Relaxed structures: Pnma Na2S5(110) on F-43m GaAs(100)

1 cell of Na2S5(110) on 6 of GaAs(100), with [001] along [001]; the film is strained by +4.3% and −1.6% in the plane and −0.5% along its normal. The learned potential PET-MAD placed the film on the substrate, for up to three pairs of terminations. DFT then relaxed up to 6 Å on each side of the interface, with the rest of the substrate held and the rest of the film rigid, and the same atoms of each slab alone.

The interface (48 As, 48 Ga, 24 Na and 60 S atoms), relaxed in r2SCAN+rVV10:
180
Lattice="3.9949 3.9949 0 -11.9848 11.9848 0 0 0 56" pbc="T T F"
Ga 0.001 -0.001 6.74
Ga -3.994 3.994 6.74
Ga -7.989 7.989 6.74
As -0.006 2.286 6.835
As -0.003 5.702 6.835
As -4.001 6.281 6.835
As -3.998 9.697 6.835
As -7.996 10.276 6.835
As -7.993 13.692 6.835
Ga 1.994 1.995 8.343
Ga -2.001 5.99 8.343
Ga 1.993 5.991 8.342
Ga -5.996 9.985 8.343
Ga -2.002 9.986 8.342
Ga -5.997 13.981 8.342
As -2 3.992 9.79
As 1.999 3.991 9.789
As -5.995 7.987 9.79
As -1.996 7.986 9.789
As -9.99 11.982 9.79
As -5.991 11.981 9.789
Ga 0 0 11.198
Ga -3.995 3.995 11.198
Ga 0 3.995 11.198
Ga -7.99 7.99 11.198
Ga -3.995 7.99 11.198
Ga -7.99 11.985 11.198
As 0 1.998 12.61
As -3.995 5.992 12.61
As 0 5.992 12.61
As -7.99 9.987 12.61
As -3.995 9.987 12.61
As -7.99 13.982 12.61
Ga -1.997 1.998 14.023
Ga 1.997 1.997 14.023
Ga -5.992 5.992 14.023
Ga -1.997 5.992 14.023
Ga -9.987 9.987 14.023
Ga -5.992 9.987 14.023
As -1.997 3.995 15.435
As 1.997 3.995 15.435
As -5.992 7.99 15.435
As -1.997 7.99 15.435
As -9.987 11.985 15.435
As -5.992 11.985 15.435
Ga 0 0 16.847
Ga -3.995 3.995 16.847
Ga 0 3.995 16.847
Ga -7.99 7.99 16.847
Ga -3.995 7.99 16.847
Ga -7.99 11.985 16.847
As 0 1.998 18.26
As -3.995 5.992 18.26
As 0 5.992 18.26
As -7.99 9.987 18.26
As -3.995 9.987 18.26
As -7.99 13.982 18.26
Ga -1.997 1.998 19.672
Ga 1.998 1.998 19.672
Ga -5.992 5.992 19.672
Ga -1.997 5.992 19.672
Ga -9.987 9.987 19.672
Ga -5.992 9.987 19.672
As -1.997 3.995 21.085
As 1.997 3.995 21.085
As -5.992 7.99 21.085
As -1.997 7.99 21.085
As -9.987 11.985 21.085
As -5.992 11.985 21.085
Ga 0 0.021 22.519
Ga 0.004 3.984 22.512
Ga -7.972 8.02 22.49
Ga -4.009 7.962 22.471
Ga 0.006 7.977 22.514
Ga -8.001 12.029 22.482
As -0.003 2.004 23.946
As -3.962 6.006 23.933
As 0.002 5.981 23.92
As -8.022 10.039 23.881
As -3.995 9.969 23.852
As -7.989 13.992 23.926
Ga -6.003 10.191 25.226
Ga -2.01 9.709 25.255
Ga 2.012 2.012 25.371
Ga -1.954 5.931 25.4
Ga 1.979 6.006 25.381
Ga -9.987 10.022 25.351
As -6.02 7.982 26.377
As 2.206 4.016 26.839
As -10.13 11.974 26.825
As -5.654 12.025 26.84
As -2.271 3.998 26.868
As -1.614 7.941 26.921
Ga -3.872 8.171 27.375
Ga -0.03 3.721 27.514
Ga -7.901 11.9 27.612
S -6.796 8.524 28.452
Na -7.952 15.775 29.156
S -4.871 8.872 29.317
S -0.216 2.512 29.528
S -8.382 12.092 30.015
Na -5.223 12.48 29.953
S 1.321 3.223 30.722
Na -3.407 6.729 30.653
S -7.465 10.5 30.943
S -7.476 13.739 30.85
S 0.737 5.161 31.213
S -6.214 6.425 31.671
S -2.475 4.595 32.019
Na -5.006 9.952 32.035
Na -0.846 2.119 32.537
S -2.562 8.585 32.568
S -0.618 5.019 32.78
S -6.427 7.884 33.141
S -11.091 11.944 33.125
S -8.412 8.544 33.173
Na -8.232 11.641 33.637
Na -0.211 7.556 33.989
S -8.044 14.607 34.385
S -5.416 11.352 34.52
S 1.933 3.138 34.586
S -1.858 2.465 35.118
S -3.848 6.176 35.056
Na -3.575 9.177 35.164
Na 0.732 0.872 35.895
S -2.033 6.624 35.922
S 1.736 4.652 36.007
S -5.332 6.41 36.483
S -9.116 11.029 36.523
S -6.003 8.398 36.561
Na -0.959 4.227 37.19
Na -4.949 12.216 37.192
S -7.885 12.05 37.815
S -4.771 9.404 37.862
S -8.56 14.034 37.903
S -3.659 3.806 38.369
S 0.128 1.851 38.465
Na -2.639 7.579 38.492
Na -10.308 11.248 39.224
S 1.945 2.27 39.336
S -0.05 5.989 39.257
S -3.83 5.313 39.795
S -5.792 6.014 39.913
S -8.464 9.074 39.862
Na 2.343 4.925 40.523
Na -5.643 8.915 40.525
S -5.493 11.822 41.144
S -2.815 8.751 41.185
S -7.45 12.522 41.25
S -1.247 3.575 41.72
Na -0.974 6.576 41.829
S -11.242 11.849 41.783
S 0.568 4.023 42.587
Na -8.651 10.256 42.56
S -7.648 14.036 42.672
S -2.731 3.809 43.148
S -3.403 5.798 43.225
S -6.515 8.428 43.187
Na 1.606 1.686 43.836
Na -2.321 9.627 43.864
S -5.265 9.495 44.433
S -2.119 6.821 44.464
S -5.939 11.466 44.522
S -9.234 11.301 45.056
S -1.056 1.281 45.162
Na 0.003 4.95 45.293
Na -7.724 8.725 45.825
S 2.512 3.424 45.928
S -7.428 11.666 45.973
S -1.295 2.747 46.623
S -3.267 3.474 46.612
S -5.971 6.522 46.647
Na -7.094 14.414 46.905
Na -3.088 6.383 46.999
S -0.423 6.368 47.867
S -5.038 9.978 47.919
S -3.032 9.324 47.969
S -8.901 9.324 48.357
Na -6.627 7.958 48.991
S -5.394 11.535 49.259

The strained slab of Pnma Na2S5(110) alone (24 Na and 60 S atoms), relaxed in r2SCAN+rVV10:
84
Lattice="3.9949 3.9949 0 -11.9848 11.9848 0 0 0 34.56" pbc="T T F"
S -6.378 8.595 6.86
Na -5.946 11.371 7.1
S -4.587 9.066 7.763
S 0.496 1.508 8.235
S -7.912 8.9 8.222
S -8.575 10.889 8.177
Na -7.586 14.867 9.14
Na -3.467 6.837 9.21
S 0.839 4.623 9.521
S -7.362 11.961 9.476
S 1.536 2.65 9.573
S -2.501 4.461 10.197
S -6.242 6.508 10.158
Na -5.171 10.195 10.307
Na -0.958 1.922 10.823
S -0.635 4.849 10.986
S -2.59 8.689 11.075
S -6.404 7.989 11.613
S -8.371 8.66 11.688
S -11.058 11.761 11.682
Na -0.215 7.497 12.271
Na -8.259 11.615 12.28
S -5.435 11.409 12.949
S 1.914 3.195 13.014
S -8.106 14.506 12.96
S -1.878 2.523 13.547
S -3.867 6.234 13.484
Na -3.595 9.234 13.593
Na 0.713 0.929 14.324
S 1.716 4.709 14.436
S -2.053 6.682 14.351
S -5.351 6.467 14.912
S -6.023 8.456 14.989
S -9.136 11.086 14.951
Na -0.979 4.284 15.618
Na -4.968 12.273 15.621
S -7.905 12.107 16.244
S -4.79 9.461 16.291
S -8.579 14.091 16.331
S -3.679 3.863 16.797
S 0.108 1.908 16.893
Na -2.659 7.636 16.921
S -0.07 6.046 17.686
Na -10.328 11.306 17.652
S 1.925 2.327 17.764
S -3.85 5.37 18.223
S -5.812 6.072 18.342
S -8.484 9.131 18.291
Na 2.323 4.983 18.951
Na -5.663 8.972 18.953
S -2.835 8.808 19.613
S -5.513 11.879 19.573
S -7.47 12.579 19.679
S -1.266 3.633 20.149
S -11.262 11.907 20.211
Na -0.994 6.633 20.257
S 0.548 4.081 21.015
Na -8.671 10.313 20.988
S -7.668 14.093 21.1
S -2.75 3.866 21.576
S -6.535 8.485 21.615
S -3.422 5.855 21.654
Na 1.586 1.743 22.264
Na -2.341 9.684 22.293
S -2.139 6.878 22.893
S -5.285 9.552 22.862
S -5.959 11.523 22.951
S -9.254 11.358 23.485
S -1.076 1.338 23.591
Na -0.017 5.008 23.722
Na -7.744 8.782 24.253
S 2.492 3.482 24.356
S -7.447 11.723 24.401
S -3.287 3.532 25.04
S -1.315 2.804 25.052
S -5.991 6.58 25.075
Na -7.114 14.471 25.333
Na -3.108 6.441 25.427
S -0.443 6.425 26.295
S -5.058 10.035 26.348
S -3.051 9.382 26.398
S -8.92 9.381 26.785
Na -6.647 8.016 27.419
S -5.414 11.592 27.687

The interface (48 As, 48 Ga, 24 Na and 60 S atoms), relaxed in r2SCAN+rVV10:
180
Lattice="3.9949 3.9949 0 -11.9848 11.9848 0 0 0 57.6" pbc="T T F"
As 0.002 5.972 6.558
As -3.993 9.967 6.558
As -7.987 13.962 6.558
Ga -1.498 5.989 8.344
Ga -5.493 9.984 8.344
Ga -9.488 13.979 8.344
Ga 1.494 5.989 8.35
Ga -2.501 9.984 8.35
Ga -6.496 13.979 8.35
As -1.998 3.994 9.67
As 1.998 3.991 9.671
As -5.993 7.989 9.67
As -1.997 7.986 9.671
As -9.988 11.984 9.67
As -5.991 11.981 9.671
Ga 0 0.022 11.103
Ga -3.995 4.017 11.103
Ga -0.001 3.974 11.102
Ga -7.99 8.011 11.103
Ga -3.996 7.969 11.102
Ga -7.991 11.964 11.102
As 0 1.998 12.518
As -3.995 5.992 12.518
As 0 5.992 12.518
As -7.99 9.987 12.518
As -3.995 9.987 12.518
As -7.99 13.982 12.518
Ga -1.997 1.998 13.93
Ga 1.997 1.997 13.93
Ga -5.992 5.992 13.93
Ga -1.997 5.992 13.93
Ga -9.987 9.987 13.93
Ga -5.992 9.987 13.93
As -1.997 3.995 15.343
As 1.997 3.995 15.343
As -5.992 7.99 15.343
As -1.997 7.99 15.343
As -9.987 11.985 15.343
As -5.992 11.985 15.343
Ga 0 0 16.755
Ga -3.995 3.995 16.755
Ga 0 3.995 16.755
Ga -7.99 7.99 16.755
Ga -3.995 7.99 16.755
Ga -7.99 11.985 16.755
As 0 1.998 18.168
As -3.995 5.992 18.168
As 0 5.992 18.168
As -7.99 9.987 18.168
As -3.995 9.987 18.168
As -7.99 13.982 18.168
Ga -1.997 1.998 19.58
Ga 1.998 1.998 19.58
Ga -5.992 5.992 19.58
Ga -1.997 5.992 19.58
Ga -9.987 9.987 19.58
Ga -5.992 9.987 19.58
As -1.997 3.995 20.992
As 1.997 3.995 20.992
As -5.992 7.99 20.992
As -1.997 7.99 20.992
As -9.987 11.985 20.992
As -5.992 11.985 20.992
Ga 0 0 22.405
Ga -3.995 3.995 22.405
Ga 0 3.995 22.405
Ga -7.99 7.99 22.405
Ga -3.995 7.99 22.405
Ga -7.99 11.985 22.405
As 0.032 1.995 23.835
As -4.005 6.009 23.812
As 0.05 5.995 23.789
As -8.041 9.994 23.844
As -3.999 9.983 23.817
As -8.016 13.986 23.831
Ga -1.951 6.03 25.138
Ga 2.019 5.931 25.236
Ga -6.004 6.027 25.24
Ga -6.011 9.98 25.21
Ga -10.062 10.071 25.298
Ga -9.973 13.983 25.318
As -1.933 4.034 26.506
As -1.966 7.987 26.649
As -6.065 11.989 26.609
As -6.052 8.004 26.679
As 2.098 4.002 26.757
As -10.111 12.044 26.836
Ga -3.884 4.545 27.811
Ga 0.016 3.597 27.907
Ga -8.032 11.469 27.947
Ga -4.001 7.88 28.043
Ga -8.138 8.19 28.066
Ga -0.075 0.357 28.512
S -3.701 10.019 29.091
As -3.318 6.054 29.627
As -8.15 9.917 29.678
As -0.459 2.349 29.779
S -8.424 14.686 30.187
Na -6.233 7.821 30.647
S -4.896 5.413 31.048
S -4.282 9.642 31.164
S -11.171 11.178 31.765
S -5.185 11.235 31.972
Na 0.574 7.297 32.198
Na -8.195 10.972 32.337
S 0.387 1.1 32.581
S -7.709 8.283 32.992
S -2.379 6.912 33.421
S 1.195 4.914 33.586
Na -5.31 6.524 33.563
Na -9.379 14.28 34.083
S -0.87 1.04 34.262
S -2.777 5.088 34.309
S -7.388 12.232 34.729
S -2.623 8.37 34.861
S -4.624 8.99 34.897
Na -0.505 3.846 35.559
Na -4.497 11.908 35.599
S -8.309 10.963 36.086
S -5.662 7.759 36.202
S -10.297 11.529 36.267
S -0.099 6.578 36.737
S 1.89 2.867 36.8
Na -3.821 5.584 36.846
S -2.279 3.031 37.604
Na -7.504 13.258 37.577
S -10.495 13.043 37.689
S -1.583 6.812 38.165
S -2.255 8.8 38.242
S -5.367 11.43 38.204
Na 2.79 4.628 38.871
Na -5.195 8.623 38.873
S -5.017 5.811 39.544
S -8.132 8.456 39.496
S -8.806 10.44 39.584
S 0.09 4.207 40.05
S -8.108 14.238 40.146
Na -2.886 3.986 40.174
S -0.296 2.395 40.938
Na -6.559 11.65 40.905
S -10.286 10.662 41.017
S -0.082 5.714 41.476
S -4.716 9.476 41.544
S -2.043 6.416 41.594
Na -1.894 9.317 42.206
Na -9.888 13.317 42.204
S -5.739 8.229 42.825
S -3.061 5.158 42.866
S -7.697 8.928 42.931
S 2.502 3.977 43.401
Na -1.22 2.983 43.51
S -7.493 12.251 43.464
Na -4.903 10.658 44.241
S 0.322 0.43 44.268
S -7.894 10.443 44.353
S 1.018 4.211 44.829
S 0.346 6.199 44.907
S -2.766 8.829 44.868
Na -2.567 6.033 45.545
Na -6.63 14.073 45.517
S -2.366 3.227 46.146
S -5.511 5.901 46.114
S -6.186 7.872 46.204
S -5.486 11.702 46.738
S -9.292 13.667 46.843
Na -0.243 1.357 46.974
Na -3.975 9.126 47.506
S -9.719 11.816 47.609
S -7.674 8.073 47.654
S 2.454 3.148 48.305
S 0.481 3.876 48.293
S -2.222 6.924 48.328
Na -7.34 10.82 48.586
Na 0.66 6.785 48.68
S -0.669 2.775 49.548
S -5.284 6.385 49.601
S -3.278 5.731 49.651
S -5.152 9.726 50.038
Na -2.879 8.36 50.672
S -5.64 7.942 50.94
